Relaxed surfaces of Ag16ScAl15Se8S24 (P1)

Miller indices refer to the conventional cell with roughly a = 11.9 Å, b = 12.9 Å, c = 11.7 Å, alpha = 117.0°, beta = 61.4°, gamma = 102.5°. A slab's termination, or an adsorbate's site, needn't be the most stable one. Unless it was free, the lattice is the bulk crystal's, which may come from another functional.

A (1-32) slab (48 Ag, 45 Al, 72 S, 3 Sc and 24 Se atoms), relaxed in r2SCAN with the first 64 atoms held:
192
Lattice="19.4172 0 0 8.1157 17.83 0 0 0 25.5292" pbc="T T F"
S 15.249 0.524 11.565
S 8.984 2.758 11.563
Ag 11.539 2.957 11.648
S 2.672 4.985 11.562
Ag 18.435 7.385 11.65
S 9.608 9.421 11.552
S 22.744 11.67 11.563
S 16.482 13.977 11.604
Ag 19.042 14.081 11.646
S 10.214 16.122 11.565
Ag 12.776 16.304 11.643
Al 8.201 0.635 11.713
Ag 17.809 0.711 11.671
Ag 5.231 5.143 11.665
S 15.896 7.127 11.73
Ag 12.172 9.685 11.681
Ag 5.879 11.867 11.665
S 5.96 0.672 11.824
Al 1.769 2.909 11.765
Al 8.761 7.335 11.794
Al 21.913 9.571 11.793
Al 15.668 11.879 11.819
Al 9.376 14.024 11.795
Al 22.528 16.262 11.797
S 18.938 3.004 11.917
Al 15.024 5.063 11.882
S 12.764 5.195 11.976
S 6.507 7.382 11.983
S 19.655 9.642 11.974
S 13.404 11.918 11.974
S 7.119 14.1 11.98
S 20.274 16.329 11.971
S 2.574 1.921 13.611
S 9.645 6.347 13.63
S 22.81 8.566 13.615
S 16.526 10.822 13.633
S 10.258 13.031 13.632
S 23.405 15.267 13.633
S 17.149 17.525 13.599
S 15.88 4.028 13.69
Sc 4.993 1.712 13.807
Ag 14.871 1.679 13.826
Ag 8.656 3.994 13.802
Al 18.136 3.963 13.809
Al 11.896 6.211 13.803
Ag 21.768 6.228 13.801
Al 5.651 8.442 13.793
Ag 9.331 10.66 13.783
Al 18.779 10.667 13.802
Al 12.511 12.903 13.811
Ag 22.367 12.936 13.761
Al 25.662 15.122 13.804
Ag 16.046 15.246 13.789
Ag 9.856 17.353 13.802
Al 19.396 17.357 13.793
Se 12.204 1.72 13.934
Se 12.825 8.408 13.944
Ag 15.5 8.494 13.857
Se 6.65 10.604 13.887
Se 19.691 12.868 13.946
Se 26.594 17.31 13.942
Se 5.99 4.05 13.977
Se 19.086 6.152 13.952
Se 13.393 15.11 13.969
S 5.532 0.401 7.154
S 18.676 2.636 7.176
S 12.436 4.863 7.225
S 6.13 7.109 7.219
S 19.332 9.36 7.189
S 12.977 11.578 7.201
S 6.771 13.794 7.217
S 19.945 15.984 7.177
S 16.26 7.38 7.694
S 9.278 2.996 7.848
S 3.005 5.215 7.847
S 9.763 9.765 7.784
S 23.044 11.938 7.84
S 15.539 0.775 7.857
S 16.783 14.103 7.854
S 10.513 16.37 7.855
Ag 7.774 0.943 7.994
Ag 1.496 3.174 8.03
Ag 14.683 5.448 8.047
Ag 8.38 7.663 8.042
Ag 21.578 9.884 8.028
Ag 9.022 14.326 8.039
Ag 22.183 16.541 8.028
Al 18.402 7.683 8.15
Ag 15.229 12.056 8.059
Al 17.723 1.032 8.241
Al 5.184 5.479 8.242
Al 11.94 9.975 8.192
Al 5.807 12.176 8.248
Al 18.965 14.386 8.224
Al 12.7 16.626 8.224
Al 11.458 3.25 8.253
Ag 5.178 1.387 9.443
Ag 18.295 3.647 9.446
S 12.369 1.673 9.546
S 6.1 3.908 9.54
Ag 12.056 5.833 9.521
S 19.268 6.153 9.521
S 12.782 8.399 9.502
Ag 19.009 10.291 9.512
Ag 12.68 12.525 9.527
S 19.885 12.837 9.546
Ag 25.866 14.744 9.532
S 13.629 15.062 9.521
Ag 19.636 16.948 9.497
S 26.756 17.295 9.543
Ag 5.815 8.031 9.551
S 6.685 10.597 9.558
Al 14.639 1.679 9.704
Al 8.375 3.902 9.694
Al 21.534 6.139 9.69
Sc 15.232 8.326 9.691
Al 8.95 10.589 9.71
Al 22.152 12.829 9.697
Al 15.903 15.057 9.684
Al 9.611 17.282 9.7
Se 16.966 17.196 9.819
Se 2.5 1.612 9.905
Se 15.632 3.84 9.931
Se 9.381 6.061 9.885
Se 22.55 8.293 9.892
Se 16.351 10.613 9.934
Se 9.998 12.733 9.907
Se 23.18 14.977 9.911
S 18.841 2.815 15.625
S 12.528 5.003 15.61
S 19.401 9.476 15.618
S 13.125 11.683 15.612
S 6.868 13.923 15.608
S 20.004 16.044 15.577
S 5.744 0.427 15.739
S 6.268 7.32 15.657
Al 5.932 11.849 15.817
Al 17.925 0.768 15.905
Al 11.581 2.961 15.898
Al 5.333 5.277 15.918
Al 18.463 7.424 15.893
Al 12.178 9.64 15.9
S 23.11 11.802 15.931
Al 18.86 14.074 15.889
Ag 22.882 16.351 15.93
Ag 2.069 2.663 16.037
S 9.311 2.902 16.045
Ag 8.889 7.072 16.045
Ag 22.074 9.338 16.024
S 9.913 9.599 16.047
Ag 9.502 13.764 16.042
S 16.618 14.048 15.96
Al 12.818 16.274 15.995
Ag 8.363 0.344 16.092
S 15.667 0.886 16.083
Ag 15.17 4.881 16.071
S 3.062 5.202 16.052
S 16.19 7.376 16.058
Ag 15.734 11.482 16.057
S 10.547 16.299 16.057
Sc 21.875 13.762 16.796
Al 1.514 0.047 17.344
Ag 4.809 2.127 17.329
Al 8.374 4.494 17.313
Al 21.512 6.77 17.322
Al 15.229 8.936 17.338
Al 8.967 11.185 17.313
Al 14.643 2.374 17.395
Ag 17.894 4.348 17.39
Ag 11.649 6.567 17.384
Ag 5.334 8.87 17.416
Ag 18.459 11.036 17.365
Ag 12.252 13.202 17.415
Ag 25.358 15.49 17.371
Al 15.825 15.588 17.371
Ag 19.248 17.656 17.383
S 12.473 1.989 17.713
S 6.199 4.247 17.714
S 19.342 6.461 17.713
S 13.052 8.668 17.719
S 6.794 10.943 17.684
S 19.706 13.198 17.739
S 26.875 17.589 17.715
S 13.666 15.294 17.82
Se 22.995 15.362 18.332
Se 2.518 1.77 18.451
Se 15.613 4.087 18.537
Se 9.363 6.191 18.468
Se 22.46 8.487 18.479
Se 16.189 10.643 18.495
Se 9.949 12.887 18.471
Se 16.949 17.228 18.487

A (1-32) slab (48 Ag, 45 Al, 72 S, 3 Sc and 24 Se atoms), relaxed in r2SCAN with the first 64 atoms held:
192
Lattice="19.4172 0 0 8.1157 17.83 0 0 0 25.5915" pbc="T T F"
S 2.696 1.758 11.584
S 15.86 3.977 11.569
S 9.576 6.232 11.587
S 22.725 8.441 11.585
S 16.456 10.678 11.586
S 10.199 12.936 11.552
S 23.158 15.162 11.564
S 17.045 17.269 11.644
Al 18.118 3.852 11.747
Ag 21.798 6.07 11.737
Ag 15.417 8.346 11.714
Ag 9.096 10.656 11.743
Al 12.446 12.767 11.746
Al 4.946 1.622 11.757
Ag 14.818 1.639 11.754
Ag 8.551 3.905 11.811
Se 19.117 6.015 11.84
Al 11.829 6.078 11.756
Al 5.561 8.313 11.764
Al 18.712 10.533 11.758
Ag 22.323 12.764 11.756
Ag 16.037 14.92 11.78
Sc 25.576 14.952 11.76
Ag 9.822 17.235 11.755
Al 19.302 17.204 11.762
Se 12.137 1.563 11.905
Se 5.875 3.819 11.897
Se 12.742 8.279 11.899
Se 6.443 10.521 11.922
Se 19.644 12.721 11.895
Se 13.37 14.961 11.887
Se 26.573 17.291 11.93
S 5.502 0.461 13.618
S 12.39 4.913 13.62
S 6.124 7.144 13.621
S 19.276 9.379 13.618
S 12.964 11.605 13.617
S 19.9 16.041 13.608
Ag 8.055 0.657 13.721
S 18.657 2.768 13.66
Ag 1.801 2.871 13.702
Ag 14.952 5.094 13.699
Ag 8.684 7.331 13.726
Ag 21.83 9.577 13.704
Ag 15.522 11.763 13.72
Ag 9.309 14.005 13.705
Ag 22.464 16.305 13.737
Al 18.493 7.255 13.769
Al 12.061 9.529 13.821
S 6.771 13.748 13.786
Al 19.053 13.956 13.85
Al 12.788 16.191 13.849
Al 17.844 0.669 13.874
Al 11.552 2.815 13.851
Al 5.287 5.052 13.853
S 16.252 7.293 13.88
Al 5.898 11.683 13.937
S 15.58 0.709 14.03
S 9.295 2.89 14.036
S 3.033 5.12 14.027
S 9.813 9.625 13.973
S 23.055 11.815 14.031
S 16.799 14.002 14.039
S 10.529 16.262 14.029
S 19.161 6.177 7.101
S 13.053 8.368 7.148
S 6.816 10.446 7.149
S 12.369 1.719 7.158
S 19.913 12.78 7.176
S 13.647 15.024 7.165
S 26.757 17.222 7.201
S 5.912 4.196 7.33
Se 9.897 12.727 7.626
Se 15.462 3.838 7.728
Se 9.25 6.253 7.72
Se 22.358 8.264 7.733
Se 16.109 10.529 7.727
Se 22.951 14.977 7.739
Se 2.367 1.55 7.751
Se 16.652 17.241 7.758
Al 21.026 6.359 8.138
Ag 12.474 13.12 8.15
Ag 19.236 17.694 8.138
Al 14.226 1.889 8.212
Ag 18.08 4.255 8.18
Ag 11.825 6.522 8.202
Ag 5.563 8.579 8.166
Al 14.907 8.557 8.204
Al 8.678 10.781 8.162
Ag 18.693 10.914 8.185
Al 21.768 12.998 8.229
Al 15.501 15.246 8.224
Ag 25.547 15.345 8.241
Al 9.227 17.441 8.198
Ag 5.069 2.128 8.259
Sc 7.715 4.501 8.799
Ag 6.063 11.42 9.323
Ag 17.908 0.301 9.416
Ag 11.648 2.583 9.405
Ag 18.551 7.049 9.382
Ag 12.384 9.289 9.377
Ag 19.214 13.732 9.388
Ag 12.93 15.961 9.374
S 15.238 0.399 9.537
S 2.481 4.849 9.527
S 15.912 7.081 9.546
S 22.819 11.526 9.548
S 16.548 13.774 9.545
S 10.264 15.984 9.538
Ag 4.959 4.825 9.554
S 9.734 9.449 9.61
Al 9.384 13.882 9.641
S 9.025 2.582 9.66
Al 1.751 2.7 9.722
Al 14.969 5.003 9.735
Al 8.827 7.384 9.733
Al 21.859 9.458 9.732
Al 15.611 11.703 9.732
Al 22.359 16.176 9.708
Al 8.11 0.536 9.817
S 7.142 13.752 9.877
S 20.106 16.158 9.925
S 5.822 0.516 9.996
S 18.915 2.703 9.965
S 12.707 4.985 9.982
S 6.548 7.179 10.021
S 19.601 9.428 9.99
S 13.352 11.67 9.989
S 12.432 1.751 15.645
S 6.164 3.967 15.628
S 19.331 6.23 15.608
S 12.861 8.439 15.619
S 13.681 15.134 15.633
S 26.816 17.372 15.648
S 6.752 10.604 15.722
S 19.94 12.916 15.654
Al 15.944 15.104 15.843
Al 14.69 1.712 15.863
Al 8.423 3.934 15.862
Al 21.583 6.173 15.85
Sc 15.292 8.368 15.87
Al 9.017 10.607 15.868
Al 22.198 12.857 15.863
Al 9.658 17.309 15.858
Ag 5.322 1.499 16.033
Se 2.578 1.64 15.971
Se 15.723 3.866 15.977
Se 9.467 6.085 15.97
Se 22.632 8.324 15.956
Ag 19.126 10.457 16.032
Se 16.409 10.676 16.029
Ag 12.832 12.677 16.025
Se 10.073 12.764 15.985
Se 23.242 15.018 15.978
Ag 19.732 17.102 16.005
Se 16.985 17.257 15.96
Ag 18.465 3.797 16.086
Ag 12.215 5.944 16.054
Ag 5.942 8.137 16.067
Ag 25.974 14.922 16.127
Al 7.771 0.941 17.385
Ag 17.742 1.085 17.426
Al 1.5 3.182 17.387
Ag 11.447 3.271 17.424
Ag 5.204 5.5 17.419
Al 8.397 7.617 17.403
Ag 18.325 7.734 17.41
Al 21.55 9.858 17.377
Ag 12.131 10.042 17.403
Al 15.298 12.19 17.427
Al 9.009 14.308 17.408
Ag 18.953 14.464 17.413
Al 22.159 16.557 17.391
Ag 12.698 16.658 17.416
Al 14.674 5.326 17.488
Ag 5.832 12.211 17.466
S 15.212 0.589 17.732
S 8.923 2.813 17.738
S 2.672 5.046 17.722
S 9.57 9.48 17.723
S 22.707 11.726 17.732
S 10.174 16.179 17.727
S 16.427 14.07 17.776
S 15.877 7.136 17.885
S 19.651 9.6 18.343
S 5.874 0.705 18.359
S 19.031 2.953 18.385
S 12.736 5.138 18.385
S 6.513 7.349 18.395
S 13.387 11.919 18.371
S 7.131 14.072 18.424
S 20.256 16.337 18.354

A (112) slab (48 Ag, 45 Al, 72 S, 3 Sc and 24 Se atoms), relaxed in r2SCAN with the first 64 atoms held:
192
Lattice="19.4309 0 0 -8.1283 17.8293 0 0 0 25.5304" pbc="T T F"
Se 1.714 5.351 11.55
Se 8.612 0.843 11.578
Se 14.869 3.065 11.577
Se 7.988 7.544 11.57
Se 14.26 9.667 11.643
Al 7.125 9.773 11.634
Se 1.094 11.991 11.582
Se 7.347 14.207 11.563
Ag 11.291 0.803 11.713
Al 7.676 3.035 11.714
Ag 17.534 3.03 11.707
Ag 4.393 5.237 11.704
Al 13.944 5.261 11.709
Al 0.692 7.507 11.681
Ag 10.663 7.472 11.706
Ag -2.503 9.728 11.703
Ag 3.768 11.986 11.75
Ag 10.034 14.149 11.708
Al 0.167 14.185 11.716
Ag -3.129 16.4 11.656
Al 6.436 16.407 11.71
Se -5.794 16.516 11.676
Al 1.413 0.867 11.775
S -1.551 7.352 11.822
S 4.886 9.694 11.757
Al 13.37 11.868 11.75
S 18.586 0.698 11.905
S 5.424 2.891 11.906
S 11.69 5.141 11.899
S 11.111 11.832 11.921
S -2.087 14.063 11.896
S 4.18 16.284 11.894
S 8.559 4.049 13.543
S 14.825 6.251 13.545
S 1.479 8.519 13.525
S 7.952 10.752 13.512
S 1.045 15.19 13.546
S 7.315 17.417 13.544
S 2.286 1.897 13.589
S -5.222 12.963 13.551
Al 4.546 1.891 13.743
Al 10.814 4.134 13.724
Al -2.352 6.364 13.691
Sc 3.908 8.572 13.684
Al 10.204 10.815 13.725
Al -2.969 13.046 13.721
Al 3.301 15.285 13.725
Al 9.575 17.504 13.723
Ag -0.238 17.398 13.81
Ag 14.208 1.828 13.866
S 11.646 2.039 13.941
Ag 1.136 4.171 13.865
S -1.421 4.306 13.884
Ag 7.378 6.302 13.868
Ag 13.574 8.458 13.939
S 11.023 8.712 13.945
Ag 0.409 10.815 13.889
S -2.143 10.947 13.94
Ag 6.711 12.987 13.871
Ag -6.465 15.195 13.9
S 10.402 15.399 13.942
S -2.781 17.609 13.927
S 4.832 6.334 13.976
S 4.148 13.198 13.981
Se -1.765 7.534 7.017
Se 4.523 9.757 7.015
Se 10.782 12.026 7.045
Se -2.326 14.211 7.036
Se 3.884 16.431 7.048
Se 18.324 0.834 7.072
Se 5.12 3.053 7.06
Se 11.376 5.278 7.06
S 7.506 13.899 7.719
S -5.432 16.29 7.663
S 8.86 0.577 7.797
S 15.129 2.779 7.797
S 1.956 5.026 7.796
S 8.232 7.258 7.806
S 14.495 9.496 7.839
S 1.345 11.701 7.796
Ag 1.199 0.449 8.144
Ag 7.421 2.671 8.129
Ag 13.68 4.863 8.106
Ag 0.523 7.133 8.109
Ag 6.818 9.374 8.097
Al 9.675 13.692 8.15
Ag -0.042 13.814 8.133
Al -3.294 15.966 8.119
Ag 6.179 16.038 8.128
Al 11.033 0.31 8.194
Al 17.305 2.527 8.21
Al 4.13 4.761 8.202
Al 10.408 6.993 8.211
Al -2.757 9.214 8.202
Al 3.521 11.44 8.185
Ag 13.05 11.629 8.168
Ag -2.257 6.62 9.413
Ag 4.053 8.866 9.431
S 10.521 15.278 9.448
S 11.966 1.884 9.477
Ag 4.662 2.202 9.492
S -1.199 4.118 9.473
Ag 10.933 4.425 9.496
S 5.074 6.34 9.477
S 11.35 8.576 9.48
S -1.804 10.788 9.474
Ag 10.371 11.138 9.491
S 4.436 13.016 9.479
Ag -2.777 13.328 9.461
Ag 3.436 15.561 9.478
S -2.402 17.503 9.467
Ag 9.672 17.822 9.495
Al 14.236 1.829 9.621
Al 1.072 4.074 9.625
Al 7.348 6.292 9.625
Al 13.62 8.499 9.645
Al 0.464 10.743 9.622
Al 6.703 12.976 9.597
Sc -6.454 15.186 9.572
Al -0.137 17.438 9.622
S 7.746 10.968 9.831
S 2.025 2.037 9.936
S 8.29 4.243 9.905
S 14.548 6.441 9.88
S 1.406 8.699 9.892
S 0.804 15.392 9.911
S 7.05 17.61 9.9
S -5.355 13.033 9.96
Se 18.335 0.962 15.613
Se 11.445 5.401 15.632
Se -1.725 7.631 15.6
Se 10.881 12.062 15.632
Se -2.314 14.323 15.614
Se 3.952 16.677 15.591
Se 5.168 3.088 15.699
Al 17.341 3.152 15.736
Se 4.632 9.991 15.671
Al 10.879 0.941 15.812
Al 10.439 7.564 15.82
Al -2.728 9.787 15.81
Al 9.883 14.219 15.819
Al -3.353 16.468 15.808
S 8.627 0.876 15.893
S 15.104 3.108 15.906
Al 4.188 5.256 15.854
Al 3.567 12.1 15.894
Ag 6.759 16.467 15.9
Ag 1.581 1.171 16.006
Ag 7.819 3.467 15.989
S 1.92 5.325 16.023
Ag 14.149 5.583 16.001
S 8.166 7.576 15.975
Ag 0.963 7.856 15.975
S 14.435 9.779 15.993
Ag 7.309 10.108 16.012
S 1.293 12.043 16.003
Ag 13.558 12.325 16.004
S 7.62 14.078 15.974
Ag 0.37 14.572 16.015
S -5.62 16.465 15.988
Sc 13.927 1.201 16.959
Al 0.963 3.746 17.282
Al 7.219 6.029 17.281
Al 13.513 8.195 17.274
Al 0.362 10.45 17.266
Al -6.514 14.889 17.29
Al -0.305 17.145 17.271
Ag 3.568 8.331 17.394
Al 6.63 12.635 17.361
Ag 9.188 17.204 17.445
Ag 10.352 3.86 17.47
Ag -2.731 6.057 17.467
Ag 9.828 10.536 17.504
Ag -3.309 12.75 17.484
Ag 2.991 15.119 17.487
Ag 4.121 1.526 17.551
S -1.216 4.027 17.617
S 11.674 1.76 17.715
S 5.041 6.277 17.662
S 11.333 8.477 17.663
S -1.82 10.701 17.651
S 4.467 13.052 17.717
S 10.738 15.161 17.661
S -2.484 17.335 17.689
S 6.892 17.4 18.229
S 1.878 2.113 18.335
S 8.129 4.396 18.325
S 14.457 6.573 18.31
S 1.324 8.818 18.275
S -5.555 13.27 18.324
S 0.72 15.565 18.301
S 7.583 11.007 18.378

A (110) slab (32 Ag, 30 Al, 48 S, 2 Sc and 16 Se atoms), relaxed in r2SCAN with the first 62 atoms held:
128
Lattice="11.691 0 0 -0.1329 15.6196 0 0 0 28.8087" pbc="T T F"
Ag 4.158 6.225 11.417
S 5.486 12.327 11.429
Al 10.068 14.126 11.437
Al 4.263 14.211 11.411
S 0.179 4.381 11.466
S 6.02 4.415 11.472
Ag 10.027 6.193 11.453
Al 10.043 10.238 11.464
Sc 4.173 10.276 11.461
S 11.228 12.174 11.452
S 11.623 0.26 11.634
S 5.768 0.367 11.615
Ag 4.341 2.493 11.599
Ag 10.248 2.407 11.684
Se 2.716 14.084 13.227
Se 8.558 14.109 13.285
Al 1.347 0.306 13.401
Al 7.167 0.328 13.39
S 2.526 2.241 13.396
S 8.361 2.248 13.417
Al 1.37 4.189 13.379
Al 7.208 4.197 13.384
S 8.878 10.072 13.407
Ag 1.186 11.884 13.402
Ag 7.039 11.89 13.407
Ag 1.347 8.052 13.53
S 2.789 5.942 13.573
S 8.635 5.945 13.581
Ag 7.243 8.092 13.565
S 2.949 10.033 13.555
Se 5.703 4.16 15.235
Se 11.554 4.15 15.228
S 0.203 0.1 15.347
S 5.94 0.077 15.28
Ag 10.079 1.915 15.314
Ag 4.195 1.961 15.329
S 5.382 7.923 15.342
S 11.222 7.926 15.337
Al 10.066 9.879 15.328
Al 4.194 5.999 15.352
Al 10.041 5.995 15.352
Al 4.188 9.85 15.417
Ag 4.221 13.69 15.388
S 5.638 11.588 15.531
S 11.483 11.633 15.548
Ag 10.076 13.778 15.478
Se 8.553 9.835 17.174
S 2.449 13.57 17.237
Al 1.291 15.513 17.249
Al 6.999 15.54 17.188
S 8.518 1.679 17.317
S 3.032 5.832 17.291
S 8.875 5.822 17.285
Ag 1.198 7.637 17.261
Ag 7.038 7.623 17.275
Se 2.719 9.83 17.285
Al 1.211 11.675 17.318
Al 7.043 11.676 17.301
S 8.208 13.616 17.251
Ag 1.427 3.846 17.381
Ag 7.215 3.863 17.433
S 2.793 1.689 17.46
Se 11.528 12.67 6.918
Se 5.732 12.656 6.97
S 5.57 0.775 7.395
S 11.394 0.755 7.405
S 0.215 8.504 7.377
S 6.159 8.546 7.492
S -0.036 4.403 7.772
S 5.796 4.442 7.81
Ag 10.52 10.488 8.007
Al 4.696 14.368 8.008
Al 10.514 14.353 8.02
Ag 10.465 6.723 8.141
Ag 4.695 10.484 8.109
Al 4.728 2.608 8.288
Al 10.561 2.594 8.285
Ag 4.634 6.822 8.268
Ag 0.93 12.243 9.246
Al 1.241 8.475 9.294
Ag 6.921 12.198 9.26
Ag 1.256 0.313 9.415
Ag 7.115 0.347 9.412
Al 7.22 8.432 9.39
Se 2.73 2.606 9.452
Se 8.605 2.606 9.513
Al 1.349 4.617 9.528
Al 7.209 4.606 9.545
S 2.505 6.52 9.492
S 8.431 6.462 9.493
S 3.056 14.249 9.495
S 8.879 14.234 9.516
S 2.624 10.278 9.556
S 8.616 10.24 9.696
Se 11.573 8.414 11.329
Se 5.821 8.337 11.358
Se 5.55 15.492 19.102
S 5.351 3.703 19.172
S 11.266 3.849 19.163
Al 4.216 5.62 19.219
Al 10.087 5.715 19.21
S 5.873 11.526 19.232
Se -0.125 15.4 19.164
Al 4.134 1.729 19.336
Sc 9.983 1.723 19.349
S 5.533 7.519 19.347
S 11.379 7.61 19.34
S 0.053 11.564 19.26
Ag 3.833 13.421 19.421
Ag 9.667 13.547 19.415
Ag 9.925 9.774 19.483
Ag 4.11 9.678 19.582
Ag 1.53 3.286 20.492
Ag 7.376 3.293 20.49
Al 1.57 7.593 20.474
Al 7.422 7.598 20.467
Al 1.723 11.421 20.709
Al 7.539 11.453 20.688
Ag 7.634 15.237 20.798
Ag 1.947 15.138 20.884
Se 2.762 5.725 21.096
Se 8.62 5.739 21.085
S 3.16 1.695 21.286
S 8.908 1.706 21.441
S 2.36 9.406 21.439
S 8.218 9.44 21.379
S 8.563 13.058 21.623
S 2.817 12.962 21.679

A (1-10) slab (32 Ag, 30 Al, 48 S, 2 Sc and 16 Se atoms), relaxed in r2SCAN with the first 62 atoms held:
128
Lattice="11.691 0 0 0.1481 15.6138 0 0 0 28.8557" pbc="T T F"
Ag 4.343 5.21 11.416
Ag 10.227 5.222 11.369
Al 4.338 1.295 11.547
S 8.509 7.14 11.537
S 2.674 7.16 11.527
Ag 10.396 8.88 11.545
Al 10.322 12.936 11.503
Al 4.509 13.028 11.524
S 9.083 14.807 11.524
S 3.321 14.958 11.55
Sc 10.159 1.301 11.585
Ag 4.49 8.973 11.623
Se 8.853 11.074 11.644
Se 2.996 11.185 11.639
S 11.772 12.973 13.244
S 5.926 12.961 13.29
Ag 1.482 15.116 13.361
Ag 7.32 15.12 13.354
S 5.523 1.474 13.475
Ag 1.575 3.329 13.471
Ag 7.363 3.279 13.493
Al 1.518 7.346 13.466
Al 7.356 7.342 13.475
S 0.327 9.269 13.492
S 6.168 9.266 13.527
Al 1.486 11.218 13.485
Al 7.345 11.201 13.485
S 11.472 1.51 13.625
Se 5.852 5.494 13.598
Se 11.702 5.501 13.588
S 2.937 7.304 15.231
S 8.783 7.297 15.234
Ag 10.175 9.438 15.296
Ag 4.306 9.477 15.325
Ag 10.355 13.298 15.326
Al 4.363 1.658 15.418
S 3.18 3.591 15.442
S 9.023 3.596 15.432
Al 4.342 5.537 15.441
Al 10.189 5.537 15.437
S 2.651 11.435 15.413
S 8.583 11.445 15.366
Ag 4.52 13.216 15.421
Al 10.249 1.691 15.501
Se 8.85 15.485 15.532
Se 3.001 15.429 15.561
S 5.786 1.613 17.182
Ag 1.346 3.777 17.238
Ag 7.186 3.762 17.225
S 11.621 1.642 17.287
Ag 1.495 7.529 17.328
Al 7.425 11.602 17.302
Al 1.442 11.664 17.324
S 6.204 13.515 17.344
S 0.25 13.579 17.315
S 5.53 5.714 17.357
S 11.37 5.719 17.359
Ag 7.391 7.498 17.371
Se 5.951 9.75 17.407
Al 1.477 15.483 17.402
Al 7.349 15.471 17.381
Se 11.698 9.757 17.477
S 3.049 14.378 7.1
S 8.885 14.406 7.139
S 2.6 3.043 7.459
S 8.375 3.035 7.539
S 3.331 10.784 7.456
S 9.161 10.777 7.462
Se 2.915 7.109 7.694
Se 8.771 7.075 7.738
Ag 3.808 0.933 7.945
Ag 9.636 0.957 8.06
Al 4.033 12.798 8.12
Al 9.873 12.797 8.109
Ag 4.146 4.718 8.225
Ag 9.999 4.648 8.327
Al 4.128 8.946 8.365
Al 9.961 8.938 8.374
Ag 1.6 11.037 9.341
Ag 1.988 14.782 9.326
Ag 7.72 14.813 9.324
Al 1.63 3.075 9.407
Ag 7.441 11.039 9.361
Al 7.345 3.149 9.456
S 0.177 8.856 9.467
S 5.993 8.879 9.52
Se 0.106 1.211 9.614
S 0.372 5.027 9.603
S 6.122 5.102 9.593
Al 1.49 6.956 9.594
Al 7.309 6.984 9.613
S 5.688 12.897 9.592
S 11.526 12.878 9.581
Se 5.842 1.249 9.683
S 2.915 3.041 11.338
S 8.647 3.189 11.336
S 8.826 11.607 19.097
S 2.823 11.767 19.109
Al 4.338 5.85 19.291
Al 10.208 5.952 19.297
S 3.112 7.684 19.3
S 9.027 7.837 19.296
S 2.642 15.563 19.336
S 8.528 15.586 19.305
Ag 4.479 1.577 19.404
Se 2.976 3.846 19.38
Se 8.826 3.94 19.361
Al 10.243 9.82 19.424
Ag 10.304 1.674 19.505
Sc 4.351 9.841 19.478
Ag 4.691 13.517 19.488
Ag 10.509 13.597 19.492
Al 0.993 3.937 20.566
Al 6.847 3.927 20.552
Ag 6.922 8.14 20.563
Ag 1.095 8.169 20.607
Ag 6.858 11.789 20.719
Al 0.847 0.101 20.814
Al 6.732 0.069 20.785
Ag 0.901 11.894 20.766
S 5.767 5.753 21.02
S 11.615 5.773 21.032
S 6.004 2.088 21.428
S 11.246 9.878 21.358
S 0.166 2.124 21.504
S 5.516 9.856 21.516
Se 5.822 13.977 21.806
Se 11.564 14.056 21.851
